Relaxed structures: R-3m B6O(01-12) on F-43m BeSe(110)

2 cells of B6O(01-12) on 3 of BeSe(110), with [01-1-1] along [001]; the film is strained by +1.8% and +0.5% in the plane and −0.4% along its normal. The learned potential PET-MAD placed the film on the substrate, for up to three pairs of terminations. DFT then relaxed up to 6 Å on each side of the interface, with the rest of the substrate held and the rest of the film rigid, and the same atoms of each slab alone.

The interface (120 B, 30 Be, 20 O and 30 Se atoms), relaxed in r2SCAN+rVV10:
200
Lattice="0 5.1555 0 -10.9365 0 0 0 0 50.4" pbc="T T F"
Se -10.934 1.208 7.46
Se -7.289 1.208 7.46
Se -3.643 1.208 7.46
Be -9.112 2.209 8.008
Be -5.466 2.209 8.008
Be -1.821 2.209 8.008
Be -10.934 0.011 9.338
Be -7.288 0.011 9.338
Be -3.643 0.011 9.338
Se -9.112 3.871 9.4
Se -5.467 3.871 9.4
Se -1.821 3.871 9.4
Se -7.29 1.28 11.207
Se -3.645 1.28 11.207
Se 0.001 1.28 11.207
Be -9.112 2.573 11.229
Be -5.467 2.573 11.229
Be -1.821 2.573 11.229
Be -7.291 0 13.029
Be -3.646 0 13.029
Be 0 0 13.029
Se -9.114 3.867 13.029
Se -5.468 3.867 13.029
Se -1.823 3.867 13.029
Se -7.291 1.289 14.851
Se -3.646 1.289 14.851
Se 0 1.289 14.851
Be -9.114 2.578 14.851
Be -5.468 2.578 14.851
Be -1.823 2.578 14.851
Be -7.291 0 16.674
Be -3.646 0 16.674
Be 0 0 16.674
Se -9.114 3.867 16.674
Se -5.468 3.867 16.674
Se -1.823 3.867 16.674
Se -7.291 1.289 18.497
Se -3.646 1.289 18.497
Se 0 1.289 18.497
Be -9.114 2.578 18.497
Be -5.468 2.578 18.497
Be -1.823 2.578 18.497
Be -3.646 0.004 20.325
Se -5.463 3.883 20.291
Se -1.83 3.883 20.291
Be -10.911 5.135 20.286
Be -7.318 5.135 20.286
Se -9.114 3.837 20.406
Se -7.287 1.313 22.041
Se -0.006 1.312 22.041
Be -5.426 2.568 22.064
Be -1.867 2.567 22.064
Se -3.647 1.272 22.178
Be -9.116 2.532 22.374
Se -5.323 3.901 23.838
Se -1.971 3.901 23.837
Be -6.756 0.368 23.866
Be -0.537 0.367 23.866
Be -3.647 0.176 24.248
Se -9.117 3.506 24.44
B -6.535 1.369 25.35
B -0.76 1.369 25.35
B -5.735 2.907 25.565
B -1.559 2.906 25.565
O -3.647 0.914 25.687
B -10.762 2.828 25.707
B -7.469 2.828 25.707
O -9.115 0.683 26.225
B -4.982 1.418 26.263
B -2.312 1.418 26.263
B -10.336 1.31 26.496
B -7.895 1.31 26.497
B -6.473 3.883 26.832
B -0.822 3.883 26.832
B -6.392 0.429 26.862
B -0.903 0.429 26.862
B -4.967 2.924 27.224
B -2.328 2.924 27.224
B -10.39 2.858 27.388
B -7.841 2.858 27.389
O -3.647 3.559 27.644
O -9.116 3.455 27.831
B -5.446 1.365 28.049
B -1.847 1.365 28.049
B -7.232 1.349 28.14
B -0.062 1.35 28.139
B -6.365 2.885 28.336
B -0.93 2.885 28.336
B -3.647 4.245 29.01
B -9.116 4.247 29.064
B -10.024 0.609 29.304
B -8.205 0.609 29.306
B -4.534 0.618 29.274
B -2.759 0.617 29.276
O -6.374 3.618 29.637
O -0.922 3.618 29.637
B -10.545 4.225 30.079
B -7.687 4.223 30.081
B -5.077 4.225 30.079
B -2.219 4.223 30.081
B -9.114 1.548 30.516
B -3.646 1.548 30.516
B -9.121 3.245 30.547
B -3.653 3.245 30.547
B -10.544 0.571 30.983
B -7.686 0.566 30.989
B -5.076 0.571 30.983
B -2.218 0.566 30.989
O -6.379 1.185 31.419
O -0.911 1.185 31.419
B -10.018 4.18 31.776
B -8.224 4.178 31.776
B -4.549 4.18 31.776
B -2.756 4.178 31.776
B -9.12 0.552 32.031
B -3.651 0.552 32.031
B -6.379 1.914 32.725
B -0.91 1.914 32.725
B -7.278 3.439 32.976
B -5.481 3.439 32.979
B -1.81 3.439 32.976
B -0.013 3.439 32.979
O -9.117 1.279 33.336
O -3.649 1.279 33.336
B -10.421 1.894 33.77
B -7.811 1.896 33.768
B -4.953 1.894 33.77
B -2.343 1.896 33.768
B -6.387 0.916 34.236
B -0.918 0.916 34.236
B -6.38 4.375 34.206
B -0.912 4.375 34.206
B -10.421 3.393 34.679
B -7.81 3.398 34.672
B -4.952 3.393 34.679
B -2.342 3.398 34.672
O -9.113 4.012 35.108
O -3.645 4.012 35.108
B -5.49 1.85 35.465
B -0.022 1.85 35.465
B -7.284 1.852 35.466
B -1.815 1.852 35.466
B -6.386 3.379 35.72
B -0.917 3.379 35.72
B -9.113 4.741 36.414
B -3.645 4.741 36.414
B -10.012 1.11 36.666
B -8.215 1.11 36.669
B -4.544 1.11 36.666
B -2.747 1.11 36.669
O -6.383 4.106 37.025
O -0.915 4.106 37.025
B -10.545 4.723 37.457
B -7.687 4.721 37.46
B -5.077 4.723 37.457
B -2.219 4.721 37.46
B -9.114 2.047 37.895
B -3.646 2.047 37.895
B -9.121 3.743 37.925
B -3.653 3.743 37.925
B -10.544 1.069 38.362
B -7.686 1.065 38.368
B -5.076 1.069 38.362
B -2.218 1.065 38.368
O -6.382 1.686 38.79
O -0.913 1.686 38.79
B -10.02 4.674 39.156
B -8.215 4.672 39.157
B -4.552 4.674 39.156
B -2.747 4.672 39.157
B -9.118 1.045 39.391
B -3.649 1.045 39.391
B -6.384 2.409 40.097
B -0.916 2.409 40.097
B -7.267 3.931 40.346
B -5.499 3.933 40.346
B -1.799 3.931 40.346
B -0.031 3.933 40.346
O -9.117 1.788 40.679
O -3.649 1.788 40.679
B -10.398 2.391 41.115
B -7.836 2.393 41.115
B -4.929 2.391 41.115
B -2.368 2.393 41.115
B -6.382 1.393 41.614
B -0.914 1.393 41.614
B -6.383 4.896 41.585
B -0.915 4.896 41.585
B -10.344 3.961 42.048
B -7.891 3.962 42.043
B -4.875 3.961 42.048
B -2.423 3.962 42.043
O -9.117 4.555 42.388
O -3.648 4.555 42.388
B -7.192 2.464 42.712
B -5.575 2.464 42.711
B -1.723 2.464 42.712
B -0.106 2.464 42.711
B -6.383 3.844 42.968
B -0.915 3.844 42.968

The strained slab of R-3m B6O(01-12) alone (120 B and 20 O atoms), relaxed in r2SCAN+rVV10:
140
Lattice="0 5.1555 0 -10.9365 0 0 0 0 30.72" pbc="T T F"
B -6.382 1.456 6.622
B -0.914 1.456 6.623
B -7.18 2.814 6.866
B -5.584 2.814 6.866
B -1.712 2.814 6.866
B -0.116 2.814 6.866
O -9.116 0.753 7.155
O -3.648 0.753 7.155
B -10.341 1.327 7.519
B -7.891 1.326 7.519
B -4.873 1.327 7.519
B -2.423 1.326 7.519
B -6.382 0.387 8.003
B -0.913 0.387 8.003
B -6.382 3.884 7.979
B -0.914 3.884 7.979
B -10.396 2.894 8.453
B -7.836 2.894 8.453
B -4.928 2.894 8.453
B -2.368 2.894 8.453
O -9.116 3.504 8.892
O -3.648 3.504 8.892
B -7.269 1.349 9.222
B -1.801 1.349 9.222
B -5.494 1.35 9.221
B -0.026 1.35 9.221
B -6.382 2.875 9.48
B -0.914 2.876 9.48
B -9.116 4.242 10.181
B -3.648 4.242 10.181
B -10.014 0.61 10.424
B -8.216 0.61 10.426
B -4.546 0.61 10.424
B -2.748 0.61 10.426
O -6.383 3.609 10.78
O -0.915 3.609 10.78
B -10.546 4.223 11.217
B -7.688 4.221 11.219
B -5.078 4.223 11.217
B -2.22 4.221 11.219
B -9.115 1.546 11.654
B -3.647 1.546 11.654
B -9.121 3.243 11.685
B -3.653 3.243 11.685
B -10.545 0.569 12.121
B -7.687 0.564 12.127
B -5.077 0.569 12.121
B -2.219 0.564 12.127
O -6.38 1.183 12.557
O -0.912 1.183 12.557
B -10.018 4.178 12.914
B -8.225 4.176 12.914
B -4.55 4.178 12.914
B -2.757 4.176 12.914
B -9.12 0.55 13.169
B -3.652 0.55 13.169
B -6.379 1.912 13.863
B -0.911 1.912 13.863
B -7.279 3.437 14.114
B -5.482 3.437 14.117
B -1.81 3.437 14.114
B -0.014 3.437 14.117
O -9.118 1.277 14.474
O -3.65 1.277 14.474
B -10.422 1.892 14.909
B -7.812 1.895 14.906
B -4.954 1.892 14.909
B -2.344 1.895 14.906
B -6.381 4.373 15.344
B -0.913 4.373 15.344
B -6.387 0.914 15.374
B -0.919 0.914 15.374
B -10.421 3.391 15.817
B -7.811 3.396 15.81
B -4.953 3.391 15.817
B -2.342 3.396 15.81
O -9.114 4.01 16.247
O -3.646 4.01 16.247
B -7.284 1.85 16.604
B -5.491 1.848 16.604
B -1.816 1.85 16.604
B -0.023 1.848 16.604
B -6.386 3.377 16.858
B -0.918 3.377 16.858
B -9.114 4.739 17.552
B -3.645 4.739 17.552
B -10.013 1.109 17.804
B -8.216 1.108 17.807
B -4.545 1.109 17.804
B -2.748 1.108 17.807
O -6.384 4.104 18.163
O -0.916 4.104 18.163
B -10.546 4.721 18.595
B -7.688 4.719 18.598
B -5.078 4.721 18.595
B -2.22 4.719 18.598
B -9.115 2.045 19.033
B -3.647 2.045 19.033
B -9.121 3.741 19.064
B -3.653 3.741 19.064
B -10.545 1.067 19.5
B -7.687 1.063 19.506
B -5.077 1.067 19.5
B -2.219 1.063 19.506
O -6.382 1.684 19.928
O -0.914 1.684 19.928
B -10.021 4.672 20.294
B -8.215 4.67 20.294
B -4.553 4.672 20.294
B -2.747 4.67 20.294
B -9.118 1.043 20.529
B -3.65 1.043 20.529
B -6.385 2.407 21.236
B -0.916 2.407 21.236
B -7.268 3.929 21.484
B -5.5 3.931 21.484
B -1.8 3.929 21.484
B -0.032 3.931 21.484
O -9.118 1.786 21.817
O -3.65 1.786 21.817
B -10.398 2.389 22.253
B -7.837 2.391 22.253
B -4.93 2.389 22.253
B -2.368 2.391 22.253
B -6.384 4.894 22.723
B -0.916 4.894 22.723
B -6.383 1.391 22.752
B -0.915 1.391 22.752
B -10.344 3.959 23.186
B -7.892 3.96 23.181
B -4.876 3.959 23.186
B -2.424 3.96 23.181
O -9.117 4.553 23.526
O -3.649 4.553 23.526
B -7.192 2.462 23.85
B -5.575 2.462 23.849
B -1.724 2.462 23.85
B -0.107 2.462 23.849
B -6.384 3.842 24.106
B -0.915 3.842 24.106
